Relaxed structures: amorphous Ge32As18Sb10Te40

A learned potential made each cell by melting and quenching, and set its density. DFT then relaxed only the atoms.

A cell of the glass (As14Ge25Sb8Te31), relaxed in r2SCAN-D3:
78
Lattice="13.4072 0 0 0 13.4072 0 0 0 13.4072" pbc="T T T"
Ge 2.172 0.341 0.114
Te 10.119 1.15 0.071
Ge 2.353 6.751 0.084
Te 7.868 10.347 0.448
Ge 0.819 8.71 0.518
Sb 7.466 13.14 0.89
Te 1.292 2.668 1.21
Te 4.403 8.31 1.277
Te 4.532 0.138 1.52
Te 10.131 6.36 1.624
Ge 7.449 7.025 1.561
Ge 5.125 2.671 1.903
Sb 11.89 11.793 2.267
Te 7.68 2.695 2.386
As 2.3 5.482 2.575
Sb 13.069 5.088 2.92
Ge 8.189 9.637 2.939
As 0.882 9.109 2.971
Ge 7.431 5.149 3.381
As 10.381 8.293 3.359
Te 0.936 12.318 3.482
Ge 0.987 1.556 3.585
Ge 3.782 3.77 3.7
Sb 3.123 7.792 3.701
Te 10.377 0.181 3.826
Ge 12.759 7.57 4.104
Ge 8.878 11.53 4.445
As 3.161 1.647 4.74
Te 6.309 12.054 4.799
Te 12.911 3.23 5.004
Te 6.584 8.389 4.967
Te 5.583 4.766 5.249
Te 9.188 4.976 5.407
Ge 9.078 7.541 5.373
Sb 6.391 1.379 5.632
Te 12.954 8.424 6.586
As 3.236 10.373 6.944
Ge 9.358 10.987 6.868
As 0.993 0.105 7.011
As 3.278 6.377 7.016
As 2.44 2.129 7.063
Te 8.575 0.887 7.411
Ge 5.543 7.409 7.399
Ge 1.994 8.332 7.618
Te 9.512 8.48 7.742
As 12.228 1.026 7.791
Te 4.687 0.955 7.942
As 7.301 11.872 7.908
Te 11.9 5.063 8.325
Ge 11.103 12.247 8.253
Te 5.14 9.746 8.616
Ge 9.339 5.672 8.842
Sb 2.249 12.084 8.866
As 6.225 5.782 9.24
Te 13.116 10.707 9.167
Sb 3.56 4.849 9.265
Ge 0.366 4.108 9.933
Te 8.161 3.458 10.059
Te 1.825 8.399 10.293
Te 8.202 10.828 10.277
Te 12.38 1.645 10.353
As 10.304 12.215 10.565
Ge 9.387 1.148 10.896
Ge 5.093 2.428 10.91
Ge 12.309 7.415 10.976
Te 2.521 1.51 11.136
Ge 3.574 6.693 11.228
As 6.068 7.25 11.237
Te 9.47 7.028 11.257
Te 6.668 0.263 11.595
Ge 12.844 11.052 11.927
Ge 9.097 4.548 12.327
Te 13.252 5.276 12.35
Te 2.026 10.827 12.847
Ge 6.918 5.592 12.951
As 11.969 8.998 13.02
Te 4.722 4.087 13.138
Sb 12.672 13.383 13.34

A cell of the glass (As14Ge25Sb8Te32), relaxed in r2SCAN-D3:
79
Lattice="13.4753 0 0 0 13.4753 0 0 0 13.4753" pbc="T T T"
As 4.044 4.498 0.027
Ge 4.816 0.483 0.254
Te 1.04 1.809 0.408
As 3.925 6.881 0.656
Ge 8.08 5.075 0.787
Ge 1.65 11.556 1.024
As 6.731 1.646 1.344
Te 12.614 11.85 1.478
As 2.685 0.244 1.609
Ge 2.148 3.876 1.581
As 5.93 3.993 1.624
Te 13.434 5.266 1.726
Ge 8.908 8.452 2.199
Ge 5.266 10.629 2.283
Te 8.531 12.361 2.318
Te 2.765 9.828 2.605
Te 9.656 5.997 2.684
Te 6.392 8.305 2.887
Ge 12.772 9.523 2.937
As 12.313 3.764 3.609
Ge 12.645 1.167 3.732
As 5.269 0.767 3.841
Ge 1.709 0.879 3.926
Ge 6.468 12.087 3.885
Te 2.801 3.273 4.064
Te 10.244 9.726 4.057
Te 9.394 2.431 4.258
Ge 10.087 13.247 4.409
Te 6.29 4.832 4.573
Te 12.939 7.015 5.066
Te 0.005 10.916 5.19
Te 3.176 7.446 5.342
Ge 3.531 0.225 5.494
Sb 6.86 2.165 5.474
Ge 10.275 7.364 5.682
Sb 0.099 4.241 5.923
Ge 6.761 10.812 6.052
Te 3.943 11.219 6.252
Te 13.238 1.232 6.448
As 7.255 7.816 6.732
Sb 0.983 8.717 6.684
Te 8.403 12.842 6.755
As 11.178 4.685 7.172
Sb 7.313 5.138 7.168
Ge 4.753 7.592 7.422
Sb 10.64 2.089 7.501
Te 3.319 1.56 7.763
As 5.898 0.717 8.098
Te 10.936 8.493 8.366
Te 4.78 5.196 8.451
Te 0.355 11.747 8.623
Ge 10.087 11.31 8.828
Ge 3.175 11.889 8.809
Ge 8.292 8.165 8.971
Te 1.39 5.3 9.12
Sb 7.722 2.383 9.164
Ge 12.259 4.817 9.384
Te 3.72 9.064 9.364
Te 7.776 10.467 10.002
Te 11.628 2.418 10.216
Ge 1.365 7.764 10.235
As 8.524 6.131 10.427
As 5.673 13.079 10.354
Ge 10.931 6.657 10.482
Ge 13.192 10.201 10.84
Ge 0.118 13.396 10.815
As 8.045 0.292 10.856
Sb 5.993 3.645 11.198
Sb 4.074 1.49 11.325
Te 11.213 12.142 11.331
Te 1.999 11.391 11.917
Te 5.409 7.787 12.203
Ge 7.618 2.028 12.543
Ge 7.864 6.999 12.657
Te 11.461 7.681 12.849
Te 1.629 7.415 12.916
As 9.192 8.994 13.224
Te 9.745 3.336 13.294
Te 5.505 11.432 13.279

A cell of the glass (As14Ge25Sb8Te31), relaxed in r2SCAN-D3:
78
Lattice="13.4072 0 0 0 13.4072 0 0 0 13.4072" pbc="T T T"
As 9.009 11.174 0.017
Ge 6.841 4.593 0.218
As 2.513 0.299 0.304
Ge 1.297 3.877 0.27
As 3.351 8.926 0.638
Ge 7.282 6.984 0.665
Ge 10.68 4.647 0.759
As 8.656 3.206 1.106
As 9.952 13.065 1.218
As 4.891 3.561 1.29
As 0.403 13.343 1.535
Ge 3.86 12.057 1.638
Te 1.514 6.02 1.828
Ge 5.208 7.722 1.804
Ge 9.342 6.425 1.93
Ge 0.597 2.338 2.091
Te 11.088 8.357 2.321
Ge 4.07 5.628 2.422
Te 2.369 10.222 2.732
Te 11.8 3.518 2.976
Te 5.966 12.841 3.172
Ge 7.904 2.868 3.576
Te 6.316 8.963 3.806
Te 2.277 2.504 4.048
Te 8.092 5.462 4.042
Ge 5.393 2.003 4.072
Te 9.67 1.183 4.695
Te 11.601 11.44 4.813
Te 4.27 5.278 5.037
Sb 0.443 5.093 5.267
Te 0.347 8.162 5.409
Sb 10.922 8.781 5.623
Ge 5.338 11.607 5.585
Ge 5.586 7.462 5.843
As 11.254 5.526 5.982
Te 12.924 1.623 6.278
Te 7.987 11.062 6.263
Te 2.216 12.018 6.451
Te 5.566 0.794 6.68
Sb 8.403 0.704 7.128
Sb 12.876 12.178 7.132
Sb 2.324 1.331 7.236
Te 7.746 7.243 7.34
Te 3.524 8.165 7.319
Te 7.808 3.573 7.389
Ge 10.327 4.008 7.709
As 12.628 8.918 7.728
Ge 12.114 6.489 8.095
Te 1.132 5.366 8.268
As 11.649 2.085 8.531
Te 4.253 3.97 8.549
Ge 7.347 9.741 8.527
Te 10.028 9.99 9.461
Ge 0.196 3.246 9.605
Te 4.196 9.611 9.615
Te 10.285 5.652 9.764
As 1.61 1.293 9.898
Sb 5.684 6.107 9.951
Ge 1.771 10.803 10
Ge 3.757 2.368 10.565
Sb 5.157 0.084 10.679
Te 9.036 0.875 10.72
Te 7.158 3.983 11.127
Ge 9.994 11.903 11.299
Ge 10.187 8.051 11.443
Te 0.47 8.801 11.365
As 12.405 12.26 11.428
Te 12.833 4.37 11.843
Te 7.487 8.212 11.792
Te 3.592 6.315 11.851
Ge 3.129 12.028 11.867
Ge 3.521 3.83 12.633
As 13.059 10.576 13.088
Sb 11.985 0.769 13.162
As 4.822 10.748 13.223
Te 5.935 0.609 13.327
Ge 8.489 1.083 13.296
Ge 10.825 9.534 13.398

A cell of the glass (As14Ge26Sb8Te32), relaxed in r2SCAN-D3:
80
Lattice="13.5227 0 0 0 13.5227 0 0 0 13.5227" pbc="T T T"
Ge 12.613 2.82 0.124
Te 9.057 7.135 0.074
Ge 2.861 7.769 0.083
Ge 8.852 9.701 0.05
Te 2.507 10.422 0.165
Ge 5.399 7.399 0.382
Ge 6.642 3.358 0.533
Ge 2.134 0.164 0.578
Sb 9.74 13.21 0.691
Te 5.432 1.057 1.076
Te 12.631 9.071 1.108
Te 13.122 12.858 1.368
As 5.149 5.076 1.511
Sb 2.654 4.027 1.913
Te 8.834 3.516 2.045
As 1.575 6.469 1.986
Ge 0.927 10.692 2.29
Te 8.896 10.383 2.61
Te 12.641 2.985 2.737
Ge 5.027 8.376 2.706
Sb 8.322 0.887 2.998
Ge 11.118 9.094 3.192
Te 4.982 10.985 3.202
Te 2.684 0.764 3.484
Ge 13.305 0.578 3.834
As 3.134 7.16 3.791
Sb 6.401 4.78 3.881
Te 11.032 6.621 3.963
Ge 2.569 11.709 4.049
Te 7.062 7.446 4.157
Ge 0.155 6.408 4.315
As 1.325 8.64 4.541
Te 10.429 0.575 4.871
Te 12.2 10.505 5.073
Te 3.879 4.493 5.339
Ge 0.747 3.893 5.617
Ge 9.636 11.605 5.723
Te 5.49 0.409 5.875
Te 11.412 3.964 6.287
As 2.6 11.518 6.529
Sb 4.746 9.036 6.631
Ge 5.348 2.861 6.744
Te 7.89 3.7 6.752
As 2.034 9.097 6.871
Ge 0.369 12.391 7.166
As 7.52 13.089 7.245
Te 1.06 1.484 7.41
Te 9.26 7.859 7.371
Ge 11.889 1.768 7.91
Te 1.218 5.407 7.919
Te 5.22 6.604 7.963
Sb 11.749 9.034 8.077
As 12.107 5.471 8.384
Te 10.652 11.7 8.363
Sb 8.606 1.705 8.504
As 4.921 10.278 9.044
Te 4.314 3.063 9.092
Ge 6.752 11.96 9.337
Te 0.594 11.476 9.694
Ge 8.396 8.281 9.809
As 11.987 3.463 9.856
As 0.902 3.344 9.974
Ge 8.79 10.711 10.031
Ge 6.528 2.233 10.125
Sb 5.787 8.056 10.298
Ge 2.961 10.846 10.705
Ge 6.043 0.039 11.046
Te 3.476 13.429 10.982
Ge 9.939 6.733 11.072
Te 2.032 7.443 11.118
Te 11.74 8.749 11.116
Te 7.197 4.198 11.678
Ge 1.145 5.115 11.742
As 10.355 10.919 11.978
Te 10.505 1.775 12.442
As 1.074 1.907 12.485
As 2.794 3.634 12.804
Te 6.41 10.536 13.084
Ge 7.161 13.112 13.179
Te 12.591 5.414 13.3

A cell of the glass (As14Ge25Sb8Te31), relaxed in r2SCAN-D3:
78
Lattice="13.4072 0 0 0 13.4072 0 0 0 13.4072" pbc="T T T"
Sb 3.815 2.333 0.163
Te 0.603 4.128 0.185
Ge 2.352 6.063 0.502
As 12.121 7.304 0.632
Te 1.182 8.477 0.852
Te 2.379 0.265 1.365
Te 7.26 4.125 2.283
Ge 11.594 10.744 2.318
Te 11.388 2.103 2.387
Sb 8.876 7.483 2.419
Ge 10.041 4.705 2.661
As 5.289 7.785 2.694
Ge 3.28 6.312 2.786
As 11.385 8.299 2.793
As 4.082 9.984 3.024
Te 6.193 11.553 3.025
Ge 0.734 2.99 3.125
As 9.696 12.136 3.102
Te 0.538 11.309 3.224
Te 3.748 3.857 3.532
As 12.995 5.26 3.468
Sb 1.061 7.464 3.717
Ge 4.799 0.184 4.337
As 10.677 0.572 4.385
Ge 8.247 8.615 4.718
Te 7.283 1.519 4.944
Ge 7.367 4.265 4.851
Ge 5.871 7.81 5.102
Ge 9.389 10.811 5.139
As 9.778 4.62 5.289
Sb 12.96 12.906 5.322
As 4.225 9.679 5.601
Te 0.419 2.487 6.026
Ge 4.014 4.477 6.056
Sb 12.972 5.122 6.134
Te 9.84 7.103 6.116
As 1.841 9.474 6.341
As 6.139 5.717 6.476
Te 2.198 6.269 6.644
Te 11.54 10.808 6.672
Sb 4.769 12.099 6.726
Te 7.685 11.493 7.002
Ge 7.699 0.727 7.426
Te 3.631 2.21 7.436
Te 1.935 11.86 7.451
Te 10.049 1.305 8.429
Ge 5.828 1.601 8.809
Ge 2.121 9.484 8.925
Te 10.392 5.31 9.04
Te 4.54 8.313 9.108
Te 13.219 3.137 9.611
Ge 8.502 7.186 9.599
Te 6.728 3.791 9.845
Sb 3.052 5.996 9.869
Ge 9.956 11.962 10.032
Ge 9.264 3.181 10.07
Te 10.56 8.958 10.084
Te 12.999 12.846 10.268
Te 6.989 11.341 10.401
Te 0.543 7.24 10.494
As 3.045 13.128 10.631
Ge 5.471 13.401 10.682
Ge 12.338 5.163 11.033
As 2.832 2.079 11.142
As 0.361 10.917 11.842
Ge 0.389 1.757 11.857
Te 8.207 6.194 12.2
Te 4.401 6.006 12.422
Te 10.052 2.655 12.507
Ge 10.786 8.965 12.701
Ge 2.458 11.991 12.743
Te 9.782 12.596 12.684
Te 6.295 0.994 12.965
Te 4.118 9.993 13.012
Ge 10.661 5.209 13.054
Ge 11.767 11.115 13.314
Ge 6.561 11.449 13.285
Sb 8.217 8.817 13.353

A cell of the glass (As15Ge25Sb7Te32), relaxed in r2SCAN-D3:
79
Lattice="13.4643 0 0 0 13.4643 0 0 0 13.4643" pbc="T T T"
Te 12.455 0.879 0.016
Te 12.765 10.689 0.126
As 0.271 3.164 0.247
Te 2.812 2.378 0.552
Sb 9.353 11.279 0.635
Ge 0.914 12.744 0.857
As 7.111 6.304 1.03
Sb 9.719 6.967 1.089
Ge 9.12 1.873 1.345
Te 6.579 11.208 1.545
Ge 2.828 5.938 1.632
Te 6.377 1.759 1.674
Te 0.17 6.925 2.01
Te 4.054 8.112 2.716
As 9.597 9.225 2.726
Te 13.039 3.435 2.793
Ge 6.849 4.444 2.804
Ge 0.178 9.623 2.765
Te 9.78 13.286 3.083
Te 9.39 3.7 3.466
Ge 2.098 1.195 3.554
Te 0.232 12.643 3.62
Ge 6.698 13.314 3.567
Te 3.916 12.564 3.705
Ge 11.967 1.169 3.836
Te 3.817 4.16 4.183
As 11.52 9.622 4.203
Te 7.788 9.249 4.588
Ge 4.662 6.587 4.725
Ge 0.555 6.773 4.703
Te 7.322 6.402 4.83
As 7.666 2.614 5.246
As 11.603 7.361 5.155
Te 1.718 9.25 5.196
Te 1.487 1.859 6.125
As 11.697 1.582 6.345
Ge 3.967 12.696 6.32
Te 11.736 4.224 6.526
Ge 1.989 5.112 6.49
Ge 9.238 1.318 6.631
Te 8.948 12.24 6.744
As 5.42 1.155 6.803
Ge 3.92 3.264 6.905
Ge 8.37 4.534 6.96
Te 3.693 7.126 7.082
Te 5.305 10.664 7.196
Ge 0.283 9.56 7.375
Te 12.872 12.029 7.407
As 12.172 7.67 7.53
Ge 1.865 13.186 7.669
Te 5.919 4.844 8.262
As 10.152 8.69 8.533
Ge 12.507 4.101 9.047
Sb 7.176 11.879 9.047
Te 9.168 2.474 9.076
As 9.292 6.475 9.05
As 5.435 0.581 9.171
Te 1.44 5.18 9.468
Ge 6.609 2.714 9.656
As 3.014 3.092 9.695
Ge 3.307 11.581 9.696
Te 1.59 9.419 9.758
Ge 1.594 1.05 9.858
Te 12.518 1.681 9.957
Ge 11.024 5.507 10.504
Sb 7.283 7.123 10.636
Ge 11.162 9.305 10.748
Sb 13.228 11.497 10.814
Te 5.217 10.46 11.264
Te 12.638 7.242 11.473
As 2.115 12.864 11.532
Te 8.542 13.1 11.906
Ge 3.829 3.775 12.019
As 6.23 3.022 12.055
Te 9.973 4.08 12.442
Ge 7.516 5.104 12.401
Sb 9.038 8.801 12.38
Te 3.607 6.337 12.492
Sb 5.87 12.853 12.736
